Relaxed structures from a DFT study of dicobalt hexacarbonyl tert-butylacetylene adsorbed on amorphous Si3N4 with 4.3 NH2 and 4.3 NH per nm²

They can include metastable forms and reference structures, such as a clean host or a free molecule. Learned potentials proposed many of the starting structures, and made any amorphous part.

A slab (C12Co2H66N92O6Si62), relaxed in r2SCAN+rVV10 with the first 78 atoms held:
240
Lattice="14.8504 0 0 -0.2059 15.6823 0 0 0 33" pbc="T T F"
H 13.02 4.703 5
H 5.492 12.544 5
H 11.577 2.737 5.169
H 2.224 5.796 5.18
H 4.048 10.578 5.169
H 9.546 13.637 5.18
H 4.895 0.087 5.398
H 6.408 2.757 5.417
H 12.217 7.928 5.398
H 13.73 10.598 5.417
H 0.223 4.558 5.589
H 7.545 12.399 5.589
H 4.157 3.87 5.727
H 11.479 11.711 5.727
H 0.017 7.137 5.786
H 7.34 14.978 5.786
Si 12.192 3.86 5.898
Si 4.664 11.701 5.898
H 9.923 7.277 6.009
H 2.395 15.118 6.009
H 13.265 0.943 6.179
H 5.737 8.784 6.179
N 12.342 7.451 6.282
N 4.814 15.292 6.282
H 1.965 1.413 6.474
N 8.97 2.868 6.483
N 0.587 4.529 6.536
Si 2.178 5.07 6.478
H 9.287 9.254 6.474
N 1.441 10.709 6.483
N 7.909 12.37 6.536
Si 9.501 12.911 6.478
N 3.631 4.099 6.553
H 8.647 6.42 6.608
H 5.314 6.986 6.606
N 10.953 11.94 6.553
H 1.118 14.262 6.608
H 12.636 14.827 6.606
Si 7.124 2.7 6.714
N 10.98 4.927 6.706
Si 14.446 10.541 6.714
N 3.452 12.768 6.706
N 5.484 6.014 6.828
N 12.807 13.855 6.828
Si 10.975 6.671 6.867
Si 13.918 7.426 6.882
Si 3.447 14.512 6.867
Si 6.389 15.267 6.882
N 8.33 5.551 7.019
N 0.802 13.392 7.019
N 13.073 3.293 7.276
N 5.545 11.134 7.276
N 2.119 1.667 7.433
Si 9.514 4.366 7.401
N 9.441 9.508 7.433
Si 1.986 12.207 7.401
N 6.909 1.189 7.522
Si 13.011 1.568 7.501
N 14.232 9.03 7.522
Si 5.483 9.409 7.501
Si 4.238 5.205 7.707
Si 11.56 13.046 7.707
Si 14.318 4.451 7.774
Si 6.811 5.541 7.783
N 2.79 6.118 7.84
Si 6.79 12.292 7.774
Si 14.133 13.382 7.783
N 10.112 13.959 7.84
Si 9.845 1.893 7.914
N 6.641 3.792 7.904
Si 2.317 9.735 7.914
N 13.963 11.633 7.904
N 11.346 1.037 7.985
N 3.818 8.878 7.985
N 14.023 6.166 8.137
N 6.495 14.007 8.137
N 10.729 7.092 8.543
N 3.201 14.934 8.543
Si 3.139 1.027 8.628
N 14.388 1.169 8.559
Si 0.963 2.194 8.616
Si 10.461 8.867 8.628
N 6.859 9.009 8.562
Si 8.284 10.034 8.616
N 9.864 3.391 8.787
Si 2.901 7.545 8.838
N 2.329 11.233 8.787
Si 10.225 15.386 8.838
N 9.028 0.708 8.889
N 1.5 8.552 8.894
N 4.623 1.683 8.999
Si 5.543 3.095 9.039
N 0.452 3.792 8.993
N 11.945 9.525 9
Si 12.866 10.937 9.041
N 7.772 11.632 8.994
Si 7.383 1.084 9.216
Si 14.704 8.925 9.217
N 4.677 4.533 9.343
N 6.419 6.385 9.318
N 12 12.375 9.343
N 13.739 14.228 9.316
N 2.149 1.865 9.81
Si 13.797 6.344 9.823
N 9.47 9.707 9.808
Si 6.272 14.185 9.822
Si 14.512 0.033 9.895
Si 6.986 7.872 9.899
N 6.79 2.482 10.092
Si 11.019 6.258 10.101
N 14.116 10.325 10.095
Si 3.496 14.1 10.101
N 6.357 0.111 10.255
N 12.506 5.326 10.268
N 13.678 7.954 10.255
N 4.981 13.163 10.261
Si 2.653 11.255 10.448
Si 10.186 3.415 10.45
Si 5.72 5.366 10.513
N 3.517 7.369 10.459
Si 13.04 13.212 10.51
N 10.841 15.21 10.458
Si 4.929 1.016 10.616
Si 0.705 4.344 10.616
N 0.394 5.978 10.588
N 8.426 7.307 10.618
Si 12.246 8.852 10.617
Si 8.031 12.185 10.616
N 7.717 13.818 10.59
N 0.901 15.15 10.605
N 11.712 2.663 10.837
N 9.951 5.093 10.76
N 4.179 10.494 10.814
N 2.429 12.934 10.764
N 11.073 7.67 11.143
N 3.552 15.509 11.149
N 2.308 4.331 11.239
N 9.632 12.171 11.238
N 13.692 0.746 11.266
Si 11.94 0.947 11.277
Si 2.69 2.665 11.264
N 6.163 8.59 11.269
Si 4.412 8.784 11.272
Si 10.013 10.505 11.262
Si 12.739 3.987 11.398
N 7.161 4.748 11.38
Si 8.516 5.78 11.429
Si 5.211 11.809 11.369
N 14.485 12.596 11.373
Si 0.988 13.626 11.418
N 9.085 2.643 11.508
Si 7.448 3.063 11.541
Si 3.103 5.923 11.542
H 0.531 6.459 11.472
N 1.558 10.502 11.527
Si -0.083 10.912 11.543
Si 10.424 13.767 11.543
H 7.863 14.302 11.471
N 4.338 2.337 11.584
N 14.401 3.468 11.572
N 11.662 10.177 11.585
N 6.873 11.309 11.573
Si 2.139 0.12 11.833
Si 9.463 7.957 11.842
N 4.753 5.661 11.901
N 12.076 13.503 11.9
Si 14.69 1.889 12.222
H 9.499 2.071 12.236
Si 7.168 9.728 12.225
H 1.965 9.887 12.223
N 1.617 1.702 12.318
N 8.941 9.544 12.316
H 4.794 2.585 12.455
H 12.119 10.438 12.452
H 5.076 5.168 12.721
H 12.407 13.018 12.722
N 2.128 6.481 12.832
N 9.445 14.322 12.83
N 11.34 0.915 12.911
N 8.992 6.64 12.881
N 3.812 8.767 12.909
N 4.762 12.364 12.945
N 1.46 14.485 12.872
N 6.754 2.471 13.016
N 12.315 4.59 12.954
N 14.068 10.352 13.035
H 11.41 5.026 13.054
H 3.778 12.559 13.076
H 6.908 1.491 13.223
H 2.19 7.419 13.195
H 14.16 9.364 13.241
H 9.523 15.258 13.198
H 11.609 0.077 13.416
H 11.746 1.694 13.422
H 1.645 5.824 13.422
H 4.07 7.926 13.415
H 4.231 9.542 13.417
H 8.976 13.664 13.43
H 9.542 6.266 13.639
H 2.036 14.098 13.603
H 12.534 4.004 13.748
H 5.106 11.771 13.69
N 14.027 1.856 13.82
H 6.98 3.007 13.843
N 6.524 9.69 13.837
H 14.372 10.877 13.845
H 4.203 14.642 13.915
H 13.923 0.924 14.201
H 6.409 8.75 14.198
H 14.586 2.388 14.477
H 7.122 10.192 14.485
H 2.363 12.051 14.626
O 3.889 2.789 14.826
C 4.078 14.704 14.987
O 7.322 13.076 15.189
C 3.723 1.794 15.362
H 1.197 13.08 15.484
C 1.958 12.307 15.608
H 4.614 11.494 15.667
C 6.57 13.8 15.66
O 0.353 15.649 15.941
C 1.697 0.072 15.996
H 1.47 11.413 16.006
O 7.024 1.766 16.053
C 3.697 14.023 16.077
Co 3.422 0.249 16.221
C 6.485 0.761 16.157
Co 5.427 14.906 16.391
C 4.137 11.645 16.636
C 3.068 12.748 16.575
H 3.667 10.703 16.93
H 4.909 11.886 17.367
C 3.386 0.628 17.952
C 2.473 12.942 17.972
H 1.654 13.662 17.951
C 5.627 14.539 18.125
H 2.085 11.992 18.344
H 3.225 13.3 18.676
O 3.382 0.864 19.071
O 5.784 14.269 19.225

A slab (C12Co2H66N92O6Si62), relaxed in r2SCAN+rVV10 with the first 78 atoms held:
240
Lattice="14.8504 0 0 -0.2059 15.6823 0 0 0 33" pbc="T T F"
H 13.02 4.703 5
H 5.492 12.544 5
H 11.577 2.737 5.169
H 2.224 5.796 5.18
H 4.048 10.578 5.169
H 9.546 13.637 5.18
H 4.895 0.087 5.398
H 6.408 2.757 5.417
H 12.217 7.928 5.398
H 13.73 10.598 5.417
H 0.223 4.558 5.589
H 7.545 12.399 5.589
H 4.157 3.87 5.727
H 11.479 11.711 5.727
H 0.017 7.137 5.786
H 7.34 14.978 5.786
Si 12.192 3.86 5.898
Si 4.664 11.701 5.898
H 9.923 7.277 6.009
H 2.395 15.118 6.009
H 13.265 0.943 6.179
H 5.737 8.784 6.179
N 12.342 7.451 6.282
N 4.814 15.292 6.282
H 1.965 1.413 6.474
N 8.97 2.868 6.483
N 0.587 4.529 6.536
Si 2.178 5.07 6.478
H 9.287 9.254 6.474
N 1.441 10.709 6.483
N 7.909 12.37 6.536
Si 9.501 12.911 6.478
N 3.631 4.099 6.553
H 8.647 6.42 6.608
H 5.314 6.986 6.606
N 10.953 11.94 6.553
H 1.118 14.262 6.608
H 12.636 14.827 6.606
Si 7.124 2.7 6.714
N 10.98 4.927 6.706
Si 14.446 10.541 6.714
N 3.452 12.768 6.706
N 5.484 6.014 6.828
N 12.807 13.855 6.828
Si 10.975 6.671 6.867
Si 13.918 7.426 6.882
Si 3.447 14.512 6.867
Si 6.389 15.267 6.882
N 8.33 5.551 7.019
N 0.802 13.392 7.019
N 13.073 3.293 7.276
N 5.545 11.134 7.276
N 2.119 1.667 7.433
Si 9.514 4.366 7.401
N 9.441 9.508 7.433
Si 1.986 12.207 7.401
N 6.909 1.189 7.522
Si 13.011 1.568 7.501
N 14.232 9.03 7.522
Si 5.483 9.409 7.501
Si 4.238 5.205 7.707
Si 11.56 13.046 7.707
Si 14.318 4.451 7.774
Si 6.811 5.541 7.783
N 2.79 6.118 7.84
Si 6.79 12.292 7.774
Si 14.133 13.382 7.783
N 10.112 13.959 7.84
Si 9.845 1.893 7.914
N 6.641 3.792 7.904
Si 2.317 9.735 7.914
N 13.963 11.633 7.904
N 11.346 1.037 7.985
N 3.818 8.878 7.985
N 14.023 6.166 8.137
N 6.495 14.007 8.137
N 10.729 7.092 8.543
N 3.201 14.934 8.543
Si 3.139 1.027 8.628
N 14.388 1.168 8.559
Si 0.963 2.194 8.616
Si 10.461 8.867 8.628
N 6.859 9.011 8.56
Si 8.285 10.035 8.617
N 9.858 3.391 8.787
Si 2.902 7.545 8.838
N 2.336 11.232 8.787
Si 10.223 15.386 8.838
N 9.028 0.71 8.892
N 1.5 8.55 8.89
N 4.624 1.684 8.998
Si 5.543 3.096 9.04
N 0.448 3.791 8.997
N 11.945 9.524 9
Si 12.864 10.937 9.038
N 7.774 11.633 8.994
Si 7.381 1.084 9.217
Si 14.705 8.925 9.216
N 4.677 4.534 9.343
N 6.414 6.388 9.314
N 11.999 12.375 9.343
N 13.741 14.228 9.316
N 2.149 1.868 9.807
Si 13.801 6.343 9.823
N 9.473 9.707 9.809
Si 6.27 14.185 9.823
Si 14.514 0.033 9.896
Si 6.984 7.873 9.894
N 6.787 2.482 10.097
Si 11.024 6.257 10.102
N 14.111 10.323 10.092
Si 3.494 14.102 10.1
N 6.357 0.111 10.254
N 12.511 5.324 10.271
N 13.681 7.953 10.256
N 4.979 13.167 10.268
Si 10.181 3.413 10.448
Si 2.661 11.258 10.45
Si 5.719 5.37 10.51
N 3.517 7.37 10.459
Si 13.041 13.211 10.511
N 10.84 15.208 10.457
Si 4.927 1.015 10.616
Si 0.706 4.342 10.619
N 0.396 5.977 10.59
N 8.429 7.307 10.602
Si 12.251 8.856 10.617
Si 8.028 12.184 10.617
N 7.717 13.818 10.589
N 0.899 15.151 10.615
N 11.708 2.656 10.82
N 9.958 5.092 10.762
N 4.185 10.504 10.837
N 2.425 12.936 10.758
N 11.079 7.669 11.147
N 3.547 15.514 11.142
N 2.309 4.331 11.24
N 9.631 12.171 11.239
N 13.69 0.748 11.263
Si 11.938 0.944 11.272
Si 2.692 2.664 11.262
N 6.164 8.586 11.266
Si 4.412 8.788 11.276
Si 10.013 10.505 11.264
Si 12.736 3.972 11.386
N 7.165 4.754 11.367
Si 8.517 5.783 11.418
Si 5.212 11.828 11.399
N 14.486 12.595 11.373
Si 0.991 13.626 11.424
N 9.084 2.655 11.519
Si 7.444 3.07 11.545
Si 3.105 5.924 11.541
H 0.541 6.463 11.47
N 1.558 10.489 11.509
Si -0.077 10.913 11.531
Si 10.425 13.764 11.543
H 7.854 14.3 11.472
N 4.34 2.336 11.586
N 14.4 3.469 11.582
N 11.662 10.175 11.589
N 6.873 11.308 11.574
Si 2.143 0.119 11.84
Si 9.459 7.96 11.829
N 4.755 5.662 11.9
N 12.076 13.502 11.9
Si 14.695 1.883 12.225
H 9.494 2.062 12.233
Si 7.163 9.728 12.221
H 1.97 9.908 12.23
N 1.619 1.704 12.315
N 8.938 9.541 12.314
H 4.804 2.61 12.446
H 12.116 10.437 12.457
H 5.09 5.181 12.723
H 12.402 13.012 12.721
N 2.126 6.481 12.831
N 9.452 14.318 12.835
N 11.333 0.921 12.905
N 8.992 6.644 12.867
N 3.813 8.756 12.913
N 1.466 14.483 12.878
N 6.744 2.514 13.035
N 12.291 4.522 12.964
N 14.084 10.345 13.027
N 4.788 12.43 12.954
H 11.314 4.75 13.101
H 3.885 12.871 13.056
H 6.81 1.52 13.224
H 2.203 7.415 13.203
H 14.252 9.367 13.236
H 9.5 15.258 13.193
H 11.583 0.078 13.411
H 11.749 1.693 13.418
H 1.651 5.822 13.425
H 4.087 7.916 13.413
H 4.227 9.532 13.422
H 8.963 13.66 13.418
H 9.567 6.269 13.605
H 2.023 14.108 13.631
H 12.612 3.913 13.707
N 14.041 1.818 13.825
H 7.092 3.012 13.846
N 6.504 9.691 13.823
H 14.391 10.89 13.823
H 5.009 11.848 13.75
H 11.719 6.98 13.932
H 13.909 0.874 14.17
H 6.403 8.757 14.202
H 14.602 2.317 14.505
H 14.509 7.442 14.526
H 7.063 10.225 14.479
O 10.783 10.663 14.807
C 11.616 7.079 15.006
O 8.995 4.256 15.267
C 10.664 9.66 15.342
H 13.505 9.672 15.441
H 14.664 6.059 15.605
C 14.713 7.148 15.558
C 9.833 4.89 15.722
H 0.879 7.456 15.816
O 7.698 7.484 15.868
C 8.805 7.757 15.948
C 12.325 7.387 16.099
Co 10.523 8.147 16.218
O 13.281 3.814 16.311
C 12.454 4.607 16.334
Co 11.191 5.808 16.433
C 13.816 9.323 16.425
C 13.707 7.794 16.525
H 0.001 9.629 16.596
H 13.187 9.807 17.173
C 10.598 8.752 17.893
C 14.006 7.365 17.961
H 14.001 6.278 18.056
C 10.942 5.791 18.191
H 0.141 7.728 18.262
H 13.268 7.772 18.653
O 10.682 9.17 18.954
O 10.781 5.794 19.323

A slab (C12Co2H66N92O6Si62), relaxed in r2SCAN+rVV10 with the first 78 atoms held:
240
Lattice="14.8504 0 0 -0.2059 15.6823 0 0 0 33" pbc="T T F"
H 13.02 4.703 5
H 5.492 12.544 5
H 11.577 2.737 5.169
H 2.224 5.796 5.18
H 4.048 10.578 5.169
H 9.546 13.637 5.18
H 4.895 0.087 5.398
H 6.408 2.757 5.417
H 12.217 7.928 5.398
H 13.73 10.598 5.417
H 0.223 4.558 5.589
H 7.545 12.399 5.589
H 4.157 3.87 5.727
H 11.479 11.711 5.727
H 0.017 7.137 5.786
H 7.34 14.978 5.786
Si 12.192 3.86 5.898
Si 4.664 11.701 5.898
H 9.923 7.277 6.009
H 2.395 15.118 6.009
H 13.265 0.943 6.179
H 5.737 8.784 6.179
N 12.342 7.451 6.282
N 4.814 15.292 6.282
H 1.965 1.413 6.474
N 8.97 2.868 6.483
N 0.587 4.529 6.536
Si 2.178 5.07 6.478
H 9.287 9.254 6.474
N 1.441 10.709 6.483
N 7.909 12.37 6.536
Si 9.501 12.911 6.478
N 3.631 4.099 6.553
H 8.647 6.42 6.608
H 5.314 6.986 6.606
N 10.953 11.94 6.553
H 1.118 14.262 6.608
H 12.636 14.827 6.606
Si 7.124 2.7 6.714
N 10.98 4.927 6.706
Si 14.446 10.541 6.714
N 3.452 12.768 6.706
N 5.484 6.014 6.828
N 12.807 13.855 6.828
Si 10.975 6.671 6.867
Si 13.918 7.426 6.882
Si 3.447 14.512 6.867
Si 6.389 15.267 6.882
N 8.33 5.551 7.019
N 0.802 13.392 7.019
N 13.073 3.293 7.276
N 5.545 11.134 7.276
N 2.119 1.667 7.433
Si 9.514 4.366 7.401
N 9.441 9.508 7.433
Si 1.986 12.207 7.401
N 6.909 1.189 7.522
Si 13.011 1.568 7.501
N 14.232 9.03 7.522
Si 5.483 9.409 7.501
Si 4.238 5.205 7.707
Si 11.56 13.046 7.707
Si 14.318 4.451 7.774
Si 6.811 5.541 7.783
N 2.79 6.118 7.84
Si 6.79 12.292 7.774
Si 14.133 13.382 7.783
N 10.112 13.959 7.84
Si 9.845 1.893 7.914
N 6.641 3.792 7.904
Si 2.317 9.735 7.914
N 13.963 11.633 7.904
N 11.346 1.037 7.985
N 3.818 8.878 7.985
N 14.023 6.166 8.137
N 6.495 14.007 8.137
N 10.729 7.092 8.543
N 3.201 14.934 8.543
Si 3.14 1.026 8.628
N 14.388 1.169 8.559
Si 0.963 2.194 8.615
Si 10.461 8.868 8.628
N 6.86 9.008 8.56
Si 8.284 10.034 8.616
N 9.863 3.391 8.788
Si 2.902 7.547 8.836
N 2.333 11.233 8.788
Si 10.223 15.386 8.838
N 9.027 0.709 8.889
N 1.499 8.551 8.89
N 4.623 1.684 8.999
Si 5.542 3.096 9.038
N 0.451 3.792 8.995
N 11.945 9.524 9
Si 12.865 10.936 9.041
N 7.77 11.631 8.996
Si 7.382 1.085 9.217
Si 14.704 8.927 9.217
N 4.676 4.534 9.344
N 6.422 6.384 9.316
N 12 12.375 9.343
N 13.742 14.225 9.316
N 2.148 1.867 9.808
Si 13.795 6.345 9.822
N 9.47 9.707 9.808
Si 6.271 14.184 9.823
Si 14.513 0.03 9.893
Si 6.986 7.872 9.897
N 6.785 2.482 10.096
Si 11.018 6.259 10.101
N 14.115 10.326 10.094
Si 3.496 14.101 10.101
N 6.359 0.111 10.253
N 12.505 5.326 10.27
N 13.679 7.954 10.254
N 4.98 13.167 10.27
Si 10.183 3.415 10.451
Si 5.721 5.368 10.51
N 3.517 7.373 10.455
Si 2.657 11.259 10.451
Si 13.042 13.209 10.512
N 10.838 15.211 10.458
Si 4.932 1.016 10.616
Si 0.703 4.343 10.619
N 0.392 5.977 10.59
N 8.426 7.307 10.619
Si 12.247 8.853 10.617
Si 8.027 12.181 10.619
N 7.716 13.816 10.591
N 0.897 15.152 10.615
N 11.71 2.664 10.839
N 9.95 5.093 10.761
N 4.184 10.506 10.831
N 2.426 12.938 10.761
N 11.073 7.67 11.143
N 3.549 15.515 11.14
N 9.631 12.17 11.238
N 13.687 0.744 11.261
Si 11.935 0.946 11.276
Si 2.692 2.666 11.259
N 2.304 4.332 11.254
N 6.161 8.588 11.264
Si 4.412 8.791 11.273
Si 10.013 10.504 11.261
Si 12.736 3.987 11.4
N 7.16 4.75 11.38
Si 8.515 5.782 11.43
Si 5.211 11.825 11.399
N 14.486 12.594 11.379
Si 0.989 13.625 11.425
N 9.082 2.64 11.507
Si 7.447 3.066 11.544
Si 3.104 5.931 11.539
H 0.526 6.47 11.465
N 1.558 10.494 11.517
Si -0.081 10.908 11.544
Si 10.424 13.764 11.541
H 7.855 14.302 11.471
N 4.335 2.334 11.589
N 14.401 3.465 11.576
N 11.663 10.178 11.584
N 6.873 11.305 11.581
Si 2.145 0.118 11.834
Si 9.464 7.957 11.844
N 4.753 5.664 11.892
N 12.075 13.503 11.899
Si 14.687 1.881 12.212
H 9.5 2.077 12.24
Si 7.167 9.722 12.225
H 1.972 9.91 12.234
N 1.618 1.703 12.317
N 8.943 9.544 12.316
H 4.82 2.616 12.435
H 12.118 10.431 12.454
H 5.102 5.218 12.726
H 12.405 13.018 12.721
N 2.145 6.495 12.836
N 9.455 14.316 12.836
N 11.335 0.916 12.91
N 8.992 6.641 12.881
N 3.802 8.77 12.902
N 1.469 14.486 12.879
N 6.752 2.49 13.026
N 12.322 4.589 12.957
N 14.071 10.338 13.03
N 4.787 12.413 12.961
H 11.438 5.065 13.064
H 2.151 7.453 13.15
H 3.864 12.807 13.077
H 14.166 9.349 13.232
H 9.505 15.256 13.195
H 6.92 1.523 13.273
H 11.594 0.075 13.416
H 11.74 1.693 13.423
H 1.562 5.875 13.371
H 4.034 7.93 13.42
H 4.197 9.549 13.421
H 8.946 13.663 13.408
H 9.538 6.266 13.643
H 2.039 14.106 13.62
H 5.042 11.832 13.748
N 14.031 1.846 13.812
H 6.924 3.075 13.833
H 12.532 4.005 13.754
N 6.522 9.649 13.832
H 14.368 10.856 13.847
H 13.914 0.917 14.2
H 1.809 3.746 14.171
H 6.371 8.701 14.155
H 14.596 2.383 14.46
H 7.126 10.107 14.505
H 4.116 1.708 14.843
O 5.535 4.782 14.91
H 1.724 0.827 14.963
C 1.931 3.813 15.244
C 4.548 4.809 15.493
O 14.181 6.402 15.483
C 4.202 1.532 15.917
O 2.386 7.703 15.898
C 1.862 0.679 16.035
C 14.722 5.542 16.003
H 4.559 0.511 16.069
C 2.659 6.608 16.08
H 2.053 15.356 16.198
H 4.946 2.217 16.328
C 2.335 3.081 16.288
Co 3.07 4.905 16.408
H 0.891 0.736 16.529
C 2.843 1.71 16.615
Co 0.768 4.187 16.764
C 14.368 2.969 16.883
O 13.521 2.213 17.034
C 2.991 1.503 18.12
C 3.752 4.894 18.059
H 3.343 0.49 18.325
H 3.71 2.203 18.549
C 0.866 4.515 18.501
H 2.034 1.641 18.626
O 4.229 4.896 19.096
O 0.931 4.732 19.621

A slab (C12Co2H66N92O6Si62), relaxed in r2SCAN+rVV10 with the first 78 atoms held:
240
Lattice="14.8504 0 0 -0.2059 15.6823 0 0 0 33" pbc="T T F"
H 13.02 4.703 5
H 5.492 12.544 5
H 11.577 2.737 5.169
H 2.224 5.796 5.18
H 4.048 10.578 5.169
H 9.546 13.637 5.18
H 4.895 0.087 5.398
H 6.408 2.757 5.417
H 12.217 7.928 5.398
H 13.73 10.598 5.417
H 0.223 4.558 5.589
H 7.545 12.399 5.589
H 4.157 3.87 5.727
H 11.479 11.711 5.727
H 0.017 7.137 5.786
H 7.34 14.978 5.786
Si 12.192 3.86 5.898
Si 4.664 11.701 5.898
H 9.923 7.277 6.009
H 2.395 15.118 6.009
H 13.265 0.943 6.179
H 5.737 8.784 6.179
N 12.342 7.451 6.282
N 4.814 15.292 6.282
H 1.965 1.413 6.474
N 8.97 2.868 6.483
N 0.587 4.529 6.536
Si 2.178 5.07 6.478
H 9.287 9.254 6.474
N 1.441 10.709 6.483
N 7.909 12.37 6.536
Si 9.501 12.911 6.478
N 3.631 4.099 6.553
H 8.647 6.42 6.608
H 5.314 6.986 6.606
N 10.953 11.94 6.553
H 1.118 14.262 6.608
H 12.636 14.827 6.606
Si 7.124 2.7 6.714
N 10.98 4.927 6.706
Si 14.446 10.541 6.714
N 3.452 12.768 6.706
N 5.484 6.014 6.828
N 12.807 13.855 6.828
Si 10.975 6.671 6.867
Si 13.918 7.426 6.882
Si 3.447 14.512 6.867
Si 6.389 15.267 6.882
N 8.33 5.551 7.019
N 0.802 13.392 7.019
N 13.073 3.293 7.276
N 5.545 11.134 7.276
N 2.119 1.667 7.433
Si 9.514 4.366 7.401
N 9.441 9.508 7.433
Si 1.986 12.207 7.401
N 6.909 1.189 7.522
Si 13.011 1.568 7.501
N 14.232 9.03 7.522
Si 5.483 9.409 7.501
Si 4.238 5.205 7.707
Si 11.56 13.046 7.707
Si 14.318 4.451 7.774
Si 6.811 5.541 7.783
N 2.79 6.118 7.84
Si 6.79 12.292 7.774
Si 14.133 13.382 7.783
N 10.112 13.959 7.84
Si 9.845 1.893 7.914
N 6.641 3.792 7.904
Si 2.317 9.735 7.914
N 13.963 11.633 7.904
N 11.346 1.037 7.985
N 3.818 8.878 7.985
N 14.023 6.166 8.137
N 6.495 14.007 8.137
N 10.729 7.092 8.543
N 3.201 14.934 8.543
Si 3.14 1.028 8.627
N 14.389 1.169 8.559
Si 0.963 2.195 8.616
Si 10.461 8.867 8.628
N 6.86 9.006 8.558
Si 8.283 10.034 8.616
N 9.862 3.391 8.788
Si 2.902 7.545 8.837
N 2.326 11.233 8.786
Si 10.225 15.387 8.838
N 9.028 0.708 8.889
N 1.5 8.552 8.893
N 4.624 1.683 8.998
Si 5.543 3.096 9.04
N 0.45 3.792 8.996
N 11.946 9.524 8.998
Si 12.864 10.937 9.039
N 7.76 11.627 9.005
Si 7.383 1.084 9.216
Si 14.704 8.925 9.216
N 4.678 4.535 9.344
N 6.422 6.384 9.317
N 12 12.376 9.343
N 13.744 14.226 9.316
N 2.151 1.869 9.807
Si 13.797 6.343 9.824
N 9.471 9.708 9.806
Si 6.272 14.184 9.823
Si 14.515 0.032 9.896
Si 6.986 7.872 9.897
N 6.789 2.482 10.095
Si 11.022 6.258 10.102
N 14.115 10.326 10.091
Si 3.497 14.101 10.098
N 6.359 0.111 10.253
N 12.508 5.323 10.27
N 13.679 7.954 10.254
N 4.983 13.165 10.271
Si 2.652 11.259 10.445
Si 10.186 3.415 10.451
Si 5.722 5.368 10.511
N 3.519 7.37 10.457
Si 13.044 13.21 10.511
N 10.838 15.212 10.458
Si 4.93 1.016 10.614
Si 0.705 4.342 10.621
N 0.392 5.976 10.594
N 8.426 7.309 10.619
Si 12.247 8.853 10.615
Si 8.018 12.179 10.63
N 7.712 13.813 10.598
N 0.903 15.153 10.612
N 11.711 2.661 10.836
N 9.953 5.093 10.761
N 4.18 10.499 10.798
N 2.429 12.937 10.758
N 11.074 7.671 11.142
N 3.554 15.511 11.146
N 2.31 4.334 11.241
N 9.626 12.171 11.242
N 13.693 0.745 11.264
Si 11.944 0.946 11.277
Si 2.694 2.667 11.262
N 6.159 8.591 11.261
Si 4.41 8.791 11.265
Si 10.014 10.505 11.259
Si 12.741 3.982 11.401
N 7.164 4.751 11.379
Si 8.519 5.783 11.429
Si 5.193 11.804 11.39
N 14.489 12.597 11.378
Si 0.993 13.628 11.422
N 9.085 2.647 11.514
Si 7.448 3.067 11.541
Si 3.106 5.928 11.543
H 0.527 6.463 11.473
N 1.559 10.507 11.526
Si -0.083 10.911 11.538
Si 10.424 13.765 11.538
H 7.871 14.306 11.472
N 4.343 2.339 11.583
N 14.403 3.461 11.579
N 11.663 10.179 11.581
N 6.861 11.31 11.607
Si 2.146 0.122 11.837
Si 9.466 7.96 11.842
N 4.757 5.666 11.899
N 12.073 13.497 11.894
Si 14.698 1.88 12.229
H 9.495 2.061 12.232
Si 7.166 9.715 12.236
H 1.968 9.883 12.213
N 1.626 1.705 12.316
N 8.944 9.547 12.313
H 12.12 10.444 12.447
H 4.798 2.59 12.454
H 5.087 5.184 12.722
H 12.413 13.046 12.73
N 2.147 6.488 12.842
N 9.442 14.334 12.821
N 11.357 0.912 12.917
N 8.997 6.642 12.881
N 3.797 8.813 12.894
N 1.476 14.485 12.875
N 6.752 2.496 13.031
N 12.323 4.572 12.961
N 14.066 10.348 13.024
N 4.639 12.26 12.969
H 4.014 13.056 12.995
H 11.409 4.983 13.087
H 6.878 1.512 13.238
H 2.192 7.434 13.185
H 14.137 9.357 13.229
H 9.572 15.259 13.202
H 11.666 0.089 13.425
H 11.739 1.71 13.418
H 1.62 5.846 13.411
H 4.152 9.645 13.361
H 4.073 8.014 13.455
H 9.036 13.669 13.46
H 9.559 6.267 13.631
H 2.032 14.105 13.627
H 5.366 12.372 13.661
N 14.064 1.808 13.837
H 7.04 3.029 13.842
H 12.592 4.006 13.753
N 6.546 9.595 13.844
H 14.399 10.864 13.83
H 6.386 8.639 14.136
H 1.717 11.964 14.126
H 13.895 0.861 14.157
H 14.687 2.242 14.509
H 7.148 10.03 14.532
H 2.033 9.147 14.824
O 13.341 14.219 14.826
C 1.557 12.035 15.194
C 13.954 13.458 15.419
H 4.153 10.346 15.637
O 4.987 13.531 15.79
H 0.69 8.847 15.948
C 1.774 8.937 15.863
O 1.452 0.261 15.989
H 2.211 7.973 16.139
C 3.887 13.393 16.072
O 13.101 9.953 16.212
C 13.82 10.843 16.237
C 1.644 14.892 16.189
C 1.774 11.35 16.32
Co 0.011 12.244 16.372
Co 2.22 13.247 16.581
C 3.851 10.085 16.654
C 2.32 10.035 16.789
H 4.269 9.104 16.897
H 4.278 10.816 17.342
C 14.498 12.576 18.072
C 1.932 9.744 18.237
H 0.847 9.682 18.343
C 2.498 13.252 18.344
H 2.361 8.792 18.555
H 2.298 10.522 18.909
O 14.265 12.799 19.169
O 2.723 13.248 19.464
